Relaxed structures: amorphous Al87Ba13 oxide

A learned potential made each cell by melting and quenching, and DFT then relaxed it at 0 K.

A cell of the glass, with its volume free (Al36Ba5O59), relaxed in r2SCAN+rVV10:
100
Lattice="10.7429 0 0 0 10.7429 0 0 0 10.7429" pbc="T T T"
O 7.12 1.86 0.003
Al 9.013 2.099 0.016
Al 1.388 0.642 0.156
O 1.201 7.108 0.168
Al 7.348 8.176 0.357
O 0.073 1.759 0.528
O 6.759 9.812 0.624
Al 1.823 5.653 0.817
Al 8.09 5.021 0.999
O 9.336 3.573 1.07
O 6.25 4.293 1.112
O 3.562 5.716 1.088
O 4.556 1.832 1.193
Al 6.199 2.523 1.315
Al 0.45 3.416 1.323
O 7.514 6.759 1.417
O 9.164 9.072 1.492
O 2.3 0.223 1.558
Al 4.896 5.074 1.982
Ba 2.994 8.554 2.16
O 0.985 4.96 2.284
Al 3.248 1.495 2.353
O 1.934 2.734 2.431
O 7.174 2.068 2.689
O 8.124 4.856 2.844
Al 9.672 8.513 3.021
O 0.53 7.841 3.147
O 5.536 6.238 3.17
O 4.208 3.924 3.277
Al 7.356 6.357 3.313
Al 2.304 4.273 3.4
Ba 6.921 10.335 3.419
Al 8.06 3.271 3.604
O 3.561 0.765 3.893
O 2.698 6.048 3.886
O 8.209 7.823 3.884
O 9.646 10.003 3.931
Ba 0.73 1.029 4.129
O 9.696 3.034 4.219
Al 1.139 6.776 4.352
Al 4.342 6.498 4.52
O 4.38 8.217 4.621
Al 5.093 3.781 4.906
O 6.841 3.415 4.955
O 1.535 3.795 5.055
O 7.496 5.867 5.205
Al 10.451 4.16 5.334
O 10.695 5.883 5.334
Al 9.559 9.713 5.634
Al 3.691 0.852 5.695
O 4.706 5.301 5.718
O 4.195 2.631 5.813
Al 7.9 7.418 5.843
O 1.524 7.678 5.805
O 5.397 0.089 5.989
O 8.305 0.096 6.03
Al 4.766 9.085 6.103
O 6.586 8.556 6.161
Al 7.528 4.452 6.263
O 9.482 8.086 6.301
O 3.173 9.93 6.304
O 0.345 10.213 6.253
O 2.083 1.506 6.401
Al 2.594 3.159 6.416
O 9.231 4.022 6.68
Al 1.681 9.193 6.679
Al 0.145 7.05 6.847
Al 6.861 0.095 6.998
O 7.635 6.863 7.711
Ba 9.97 1.162 7.806
O 6.732 4.2 7.758
O 4.726 8.408 7.816
O 2.767 3.989 7.937
Al 6.522 8.169 8.03
O 1.101 8.252 8.11
O 6.981 1.341 8.186
O 10.219 6.045 8.153
O 0.302 3.292 8.425
O 7.102 9.749 8.42
Al 9.621 4.31 8.519
Ba 4.715 5.457 8.574
Al 6.814 2.883 8.925
Al 8.841 6.758 9.004
O 8.656 2.987 9.231
Al 1.813 3.29 9.212
O 5.106 2.994 9.51
Al 4.692 9.092 9.515
O 5.021 0.094 9.674
O 2.464 1.675 9.848
O 6.015 7.82 9.84
Al 1.54 8.38 9.805
Al 6.969 0.174 9.862
O 8.803 8.23 9.904
O 8.598 5.377 10.018
O 8.889 0.346 10.115
Al 4.26 1.613 10.112
O 3.166 8.816 10.223
O 0.605 9.887 10.29
O 1.45 4.153 10.698
Al 9.623 9.603 10.68

A cell of the glass, with its volume free (Al36Ba6O60), relaxed in r2SCAN+rVV10:
102
Lattice="10.9467 0 0 0 10.9467 0 0 0 10.9467" pbc="T T T"
Al 2.346 9.478 0.168
O 9.948 6.98 0.377
O 9.771 2.049 0.539
Al 4.844 9.271 0.586
Ba 1.563 2.59 0.785
Ba 8.099 10.751 0.756
Al 9.169 5.541 1.089
Al 6.516 4.402 1.225
O 1.127 8.898 1.201
O 3.542 10.458 1.187
O 6.011 8.38 1.448
O 7.534 5.906 1.602
Al 10.68 8.051 1.649
Al 9.165 2.854 1.993
O 2.089 5.011 2.002
O 5.138 5.348 1.998
O 7.407 3.126 2.065
O 10.093 4.452 2.139
Al 6.185 6.907 2.292
O 9.518 9.216 2.257
O 3.736 2.353 2.408
Al 3.465 0.597 2.592
Al 3.545 5.559 2.834
O 0.216 6.879 2.935
O 1.731 0.693 3.007
Al 0.613 4.992 3.025
O 9.666 1.761 3.234
O 3.82 7.101 3.548
Al 0.261 1.228 3.836
Al 2.834 3.009 3.776
O 1.04 3.173 3.753
O 4.479 10.797 3.756
Ba 2.158 9.015 3.905
O 6.394 7.273 3.982
Al 9.333 9.499 3.966
Ba 6.115 2.371 4.286
O 3.159 4.645 4.34
O 9.182 7.756 4.487
O 10.621 10.546 4.544
Al 10.667 6.895 4.686
O 7.72 9.828 4.671
O 0.112 5.194 4.776
Al 4.874 6.976 4.996
Al 7.538 8.044 5.014
O 3.518 2.225 5.151
O 5.401 5.269 5.347
Al 4.619 10.496 5.481
O 0.603 1.657 5.646
Al 0.505 3.621 5.584
O 0.654 7.883 5.722
O 4.713 8.703 5.707
O 6.014 0.471 6.026
O 2.863 10.689 5.993
Al 2.368 1.438 6.148
Al 3.505 4.761 6.15
Al 10.394 0.112 6.272
Al 7.632 10.735 6.347
O 8.885 1.2 6.388
O 7.212 3.433 6.402
O 3.664 6.567 6.537
O 7.251 7.451 6.557
O 9.213 9.772 6.719
O 1.878 3.778 6.765
O 10.139 3.803 6.806
Al 6.068 4.652 6.827
Al 8.676 2.809 7.039
Al 3.997 8.207 7.276
O 4.52 4.034 7.423
Al 0.835 7.833 7.456
O 0.624 10.601 7.51
O 2.376 8.596 7.845
O 2.537 1.426 7.887
Al 2.477 10.447 7.921
O 0.974 6.175 7.96
O 4.278 10.221 8.033
Al 10.677 5.003 8.074
O 7.208 10.178 8.052
Al 6.914 7.167 8.178
O 6.672 5.439 8.311
Al 8.875 9.402 8.41
O 5.346 7.941 8.491
Al 1.624 2.857 8.581
O 10.446 8.282 8.577
O 9.18 5.693 8.7
O 8.463 2.942 8.8
Al 5.717 9.697 8.832
Ba 4.958 2.024 8.944
Al 0.187 0.015 9.2
O 0.216 1.755 9.209
O 8.019 7.998 9.306
O 0.31 4.035 9.401
Al 7.706 4.483 9.457
Ba 3.399 5.817 9.533
Al 9.571 7.155 9.573
O 9.538 10.471 9.663
O 2.864 3.286 9.763
O 1.789 10.47 9.781
Al 9.891 2.909 9.946
O 6.258 4.085 10.483
O 5.78 10.311 10.452
O 8.889 4.371 10.801
O 3.59 8.3 10.758

A cell of the glass, with its volume free (Al36Ba5O59), relaxed in r2SCAN+rVV10:
100
Lattice="10.7976 0 0 0 10.7976 0 0 0 10.7976" pbc="T T T"
Al 3.211 1.228 0.05
O 2.895 4.932 0.297
O 7.151 4.348 0.755
O 10.122 9.009 0.846
Al 9.236 10.505 0.771
Al 3.666 3.611 0.955
Ba 9.87 4.452 1.03
O 3.752 10.656 0.954
O 2.413 2.37 1.121
O 5.94 6.684 1.763
Ba 6.278 1.096 1.939
Ba 2.734 6.758 1.968
Al 6.243 5.005 2.126
O 4.738 3.983 2.308
Al 9.77 8.172 2.305
O 8.918 0.217 2.429
O 10.546 2.455 2.455
O 10.523 6.576 2.467
Al 1.452 2.212 2.56
Al 3.204 10.233 2.594
O 8.075 8.466 2.783
O 5.162 9.122 2.841
Al 6.431 7.89 2.9
O 1.829 0.601 3.01
O 2.231 8.866 3.1
Al 9.3 1.649 3.386
O 2.342 3.525 3.442
O 7.841 2.583 3.482
O 6.788 4.947 3.841
O 10.243 8.952 3.829
O 4.006 0.271 3.981
Al 3.939 4.167 4.048
O 3.941 5.922 4.076
Al 8.65 9.828 4.124
Al 10.597 6.175 4.154
O 6.923 10.556 4.292
Al 1.097 8.827 4.451
Al 5.235 9.911 4.512
O 0.016 4.467 4.626
O 6.366 7.359 4.59
Al 6.848 3.341 4.72
Al 2.24 0.624 4.781
O 5.038 3.042 4.87
O 9.337 0.723 4.951
Al 1.484 3.615 5.001
O 9.119 6.124 5.019
O 1.045 7.071 5.044
O 0.907 1.985 5.055
Al 4.718 7.023 5.125
Al 7.401 6.054 5.288
O 4.243 8.661 5.487
O 1.392 10.111 5.523
O 2.838 4.28 5.83
O 8.331 9.439 5.947
O 6.783 1.977 6.038
Al 9.535 4.506 5.974
Al 7.355 0.184 6.107
O 3.104 1.364 6.102
O 7.678 4.325 6.094
Al 10.481 1.372 6.172
Al 4.863 1.703 6.182
O 5.473 10.695 6.304
O 5.025 6.062 6.611
O 9.491 2.816 6.712
Al 0.809 6.7 6.817
O 7.624 6.904 6.929
O 10.721 5.16 7.141
Al 3.501 5.258 7.096
Al 4.449 9.403 7.111
Al 8.792 8.268 7.204
O 10.509 7.917 7.298
Al 7.761 2.699 7.375
O 0.666 1.021 7.6
O 2.366 6.487 7.617
Al 2.632 0.868 7.759
O 7.999 0.886 7.802
Al 6.139 6.848 7.848
O 4.438 1.885 7.938
O 5.493 8.43 8.046
O 3.139 10.021 8.013
O 6.68 3.413 8.715
O 3.792 4.558 8.669
O 8.502 9.043 8.724
Al 10.542 4.797 8.88
Al 4.892 3.173 8.974
Al 8.387 10.672 9.182
Al 0.38 1.569 9.269
O 8.903 4.981 9.413
O 6.219 6.116 9.4
Ba 0.975 8.793 9.418
O 2.112 1.125 9.528
O 0.091 3.214 9.54
Al 2.59 5.887 9.631
O 0.796 5.915 9.696
Al 7.25 4.796 9.823
O 9.989 0.47 10.041
O 3.084 7.466 10.255
O 4.53 2.495 10.607
Ba 5.382 8.489 10.566
O 7.627 10.699 10.792

A cell of the glass, with its volume free (Al36Ba5O59), relaxed in r2SCAN+rVV10:
100
Lattice="10.7585 0 0 0 10.7585 0 0 0 10.7585" pbc="T T T"
O 7.329 9.779 0.049
Al 4.669 7.222 0.316
O 4.98 0.657 0.5
O 2.945 7.159 0.482
Ba 0.05 2.506 0.633
O 1.928 9.428 0.626
O 7.339 4.186 0.717
O 2.862 4.437 0.778
O 7.826 7.092 0.755
Al 1.682 5.866 1.12
O 5.239 5.807 1.215
Al 2.152 0.259 1.553
Al 7.008 5.787 1.551
O 4.671 8.458 1.65
Al 4.299 4.455 1.839
Al 2.842 8.453 1.804
O 0.362 4.946 1.889
Ba 9.197 9.478 1.921
Al 4.765 1.429 2.016
O 5.413 3.05 1.995
O 8.53 2.244 2.176
O 0.585 0.514 2.371
Al 7.156 3.405 2.415
O 3.119 1.677 2.52
O 1.698 7.248 2.523
Al 5.47 9.346 2.915
O 2.904 9.839 2.946
O 7.05 5.043 3.12
O 5.596 0.413 3.173
O 3.436 4.52 3.321
O 7.044 8.732 3.331
Al 0.17 4.463 3.564
O 1.029 2.87 3.704
Al 2.795 2.945 3.747
Al 8.873 2.344 3.871
Al 0.697 1.095 4.039
Al 0.929 7.527 4.081
O 9.444 3.924 4.243
O 10.23 8.465 4.249
O 7.116 2.512 4.278
O 0.683 5.824 4.614
O 4.848 9.033 4.566
Al 6.273 1.043 4.713
O 9.789 1.076 4.671
Al 3.098 9.709 4.786
O 1.822 0.296 5.141
Al 6.768 8.965 5.092
O 7.506 10.629 5.137
Ba 4.063 6.088 5.21
O 2.159 8.199 5.201
O 3.231 2.659 5.339
O 7.945 7.761 5.88
Al 9.607 8.396 5.902
Al 8.856 0.525 6.116
Ba 7.746 4.465 6.101
O 5.26 1.051 6.158
Al 0.607 5.9 6.384
Al 4.211 2.436 6.691
O 3.352 9.789 6.667
O 0.172 7.585 6.762
O 6.13 9.19 6.851
O 9.45 9.85 6.921
Al 1.829 0.777 6.963
O 5.002 3.928 6.983
O 2.217 5.802 6.978
O 8.287 1.813 7.106
O 0.609 2 7.066
O 5.881 6.409 7.056
Al 1.884 8.62 7.069
O 10.325 4.801 7.181
Al 4.916 10.376 7.228
Al 6.913 7.75 7.428
O 1.116 10.094 7.763
O 3.247 1.517 7.928
Al 0.308 3.401 8
Al 5.341 5.176 8.161
O 2.346 7.835 8.605
Al 10.29 9.896 8.595
Al 2.248 6.007 8.725
O 8.043 7.792 8.716
Al 8.714 1.807 8.803
O 5.13 0.08 8.909
O 6.785 4.599 8.933
O 1.703 4.012 8.992
O 9.724 3.194 9.171
O 3.898 5.423 9.188
O 9.627 0.488 9.42
Al 3.864 1.168 9.723
Ba 9.332 5.79 9.68
O 7.208 1.807 9.824
O 5.608 7.701 9.751
O 10.565 8.644 9.781
O 4.652 2.901 9.916
Al 3.204 3.912 9.889
Al 6.464 3.39 10.124
Al 1.455 8.18 10.134
Al 6.346 0.275 10.204
O 1.067 6.287 10.189
Al 7.219 8.152 10.219
O 2.417 1.219 10.749

A cell of the glass, with its volume free (Al36Ba6O60), relaxed in r2SCAN+rVV10:
102
Lattice="11.0427 0 0 0 11.0427 0 0 0 11.0427" pbc="T T T"
Ba 9.591 3.762 0.025
Al 3.938 8.606 0.056
Al 2.106 5.812 0.174
O 8.472 6.122 0.156
O 7.267 0.882 0.447
O 4.536 1.173 0.363
O 8.945 8.933 0.381
O 6.121 3.615 0.636
O 3.414 4.666 0.719
Al 5.16 5.073 0.654
O 1.811 0.581 0.96
Al 6.02 1.96 0.988
O 6.83 8.235 1.148
Al 10.553 9.173 1.061
Al 8.536 7.42 1.311
Al 3.321 1.206 1.618
O 10.421 7.538 1.782
O 4.256 8.582 1.82
O 1.449 5.553 1.893
O 0.353 2.565 1.984
O 10.458 10.592 2.04
O 5.563 5.977 2.086
Al 0.541 0.837 2.189
O 8.793 2.647 2.38
O 3.478 2.68 2.514
Al 2.644 4.284 2.481
Ba 7.887 10.564 2.454
Al 6.043 7.659 2.689
O 6.118 1.809 2.809
Al 0.179 6.335 2.793
O 3.977 0.246 2.943
O 9.931 5.053 3.041
O 7.95 7.181 2.952
Al 10.266 3.297 3.066
Al 4.06 9.573 3.238
Al 7.426 2.836 3.359
Al 5.448 5.203 3.684
O 7.213 4.56 3.799
O 3.677 5.128 3.761
Al 8.518 5.81 3.826
O 1.101 0.599 3.895
O 5.723 9.242 3.852
Al 4.684 1.563 4.022
O 1.702 3.783 4.131
O 2.662 9.201 4.232
O 0.416 6.831 4.407
O 5.824 6.736 4.454
O 10.499 2.553 4.629
Al 1.229 2.199 4.751
O 5.176 3.399 4.764
Al 1.291 10.097 4.805
O 8.071 10.287 4.894
O 7.779 2.405 5.038
Al 3.339 3.846 5.037
O 3.147 1.946 5.054
O 10.802 9.257 5.172
O 5.365 0.53 5.407
O 8.744 6.587 5.412
Al 6.409 9.961 5.457
Ba 2.746 7.017 5.659
Al 10.414 7.463 5.71
Al 9.333 2.117 5.839
Al 6.623 3.595 5.822
Al 6.918 6.744 5.874
Al 9.401 10.042 5.934
O 6.531 5.172 6.537
O 6.551 8.313 6.512
O 1.753 10.682 6.461
O 9.963 0.577 6.559
Al 2.846 1.081 6.557
O 1.248 2.036 6.629
O 3.124 4.547 6.616
O 9.346 3.352 7.026
O 0.36 6.931 7.048
O 9.17 8.834 7.165
O 6.763 10.575 7.162
Al 5.742 0.954 7.326
O 6.572 2.622 7.328
Al 0.483 0.609 7.428
Ba 0.628 4.483 7.64
O 4.021 1.269 7.748
Al 7.528 9.08 7.902
Al 8.085 3.223 8.207
Ba 4.627 3.971 8.651
O 7.966 4.701 9.046
O 0.857 0.524 9.082
O 5.939 0.912 9.184
O 7.447 7.709 9.196
O 8.625 2.006 9.309
Ba 10.457 7.598 9.303
O 7.927 10.1 9.401
Al 7.603 0.715 9.791
Al 7.29 6.061 9.867
O 0.852 5.274 10.105
Al 4.756 11.013 10.088
O 5.595 5.828 10.19
O 3.204 10.142 10.246
O 5.464 9.397 10.382
Al 1.553 10.711 10.425
Al 7.215 8.928 10.575
O 2.932 7.258 10.726
O 0.626 9.316 10.824

A cell of the glass, with its volume free (Al36Ba5O59), relaxed in r2SCAN+rVV10:
100
Lattice="10.6564 0 0 0 10.6564 0 0 0 10.6564" pbc="T T T"
Al 9.174 7.277 0.013
O 3.43 1.088 0.2
Al 0.442 4.665 0.155
O 9.555 1.595 0.288
O 4.411 9.296 0.509
O 6.864 4.873 0.598
O 1.776 5.711 0.562
Ba 6.196 2.354 0.923
O 1.188 3.049 1.023
Al 3.45 5.387 1.039
Al 2.816 2.38 1.233
O 1.825 9.55 1.196
O 3.866 3.738 1.383
O 9.633 4.359 1.359
Al 6.054 9.633 1.375
Al 10.179 2.707 1.494
Al 3.386 10.345 1.606
O 8.756 6.893 1.734
Al 7.997 5.123 1.985
O 5.825 8.016 2.141
O 5.226 0.29 2.24
Ba 10.244 10.338 2.222
O 3.511 6.397 2.434
O 7.661 9.589 2.434
O 2.914 1.269 2.62
Al 7.454 7.681 2.742
Ba 1.029 7.069 2.788
O 10.178 2.103 3.078
Al 4.405 7.687 3.123
O 3.536 9.221 3.222
O 7.796 3.657 3.327
O 6.964 5.982 3.263
Al 4.719 1.057 3.726
O 5.132 2.741 3.771
Al 9.376 3.26 4.109
Al 7.417 9.897 4.246
O 1.097 9.512 4.283
Ba 2.393 3.195 4.396
Al 6.29 3.84 4.435
O 10.377 4.684 4.351
O 7.231 8.152 4.53
O 6.21 0.465 4.725
Al 2.751 9.771 4.681
O 9.052 10.346 4.722
Al 6.309 6.56 4.869
O 4.659 7.341 4.862
O 9.9 7.613 4.874
O 3.449 0.754 4.993
O 5.258 5.074 5.211
O 2.123 5.885 5.166
Al 10.394 9.225 5.309
O 9.395 2.283 5.586
Al 0.498 5.507 5.692
Al 3.766 5.917 5.92
O 7.575 5.862 5.967
O 6.866 3.227 6.064
Al 6.461 1.474 6.216
Al 8.801 7.132 6.198
Al 9.28 0.621 6.355
O 3.114 9.48 6.4
O 0.636 3.955 6.747
Al 3.444 0.609 6.796
O 10.376 9.979 6.846
O 3.471 4.189 6.877
O 7.647 0.546 6.994
O 4.914 1.649 7.046
O 10.24 6.351 6.965
Al 9.793 3.067 7.084
Al 7.178 4.633 7.3
O 8.029 8.196 7.325
O 2.183 1.701 7.448
O 3.68 6.853 7.468
Al 3.64 8.607 7.826
Al 4.531 3.172 7.887
Al 2.012 3.676 7.944
O 8.853 4.303 7.856
O 9.811 1.596 7.984
Al 10.408 5.283 8.352
O 6.56 5.999 8.377
O 1.612 5.391 8.526
Al 6.857 7.696 8.485
O 5.368 8.682 8.485
O 3.748 10.55 8.561
O 5.982 3.726 8.687
Al 2.866 6.454 9.065
Ba 8.65 10.101 9.091
Al 2.703 1.216 9.224
O 3.259 2.988 9.156
O 2.412 8.224 9.189
O 0.392 3.488 9.311
Al 10.591 1.768 9.528
O 1.108 0.406 9.644
Al 5.021 9.953 9.689
Al 5.925 5.191 9.809
O 9.993 5.887 9.947
O 7.659 7.86 10.04
O 4.244 5.816 10.11
Al 1.319 9.253 10.219
O 6.47 10.58 10.475
O 10.356 8.599 10.551
